Relaxed structures from a DFT study of the gas-phase ligand exchange SiCl4 + Al(CH3)3 → SiCl3CH3 + Al(CH3)2Cl

They can include metastable forms and fragments. Learned potentials proposed many of the starting structures.

The products' complex (1 Al, 3 C, 4 Cl, 9 H and 1 Si atoms, singlet), relaxed in ωB97X-D3(BJ):
18
pbc="F F F"
Cl -0.081 -0.11 1.691
Si -0.516 1.92 1.487
Cl 1.89 0.751 -1.152
Cl 1.196 2.937 1.804
Cl -1.801 2.304 3.012
Al 0.86 -1.025 -0.551
C -1.287 2.263 -0.138
H -0.579 2.038 -0.949
H -1.562 3.328 -0.181
H -2.195 1.655 -0.259
C 1.944 -2.403 0.284
H 2.496 -2.978 -0.48
H 2.693 -1.975 0.97
H 1.333 -3.125 0.852
C -0.838 -1.339 -1.449
H -1.401 -0.41 -1.636
H -1.486 -2.02 -0.873
H -0.666 -1.811 -2.433
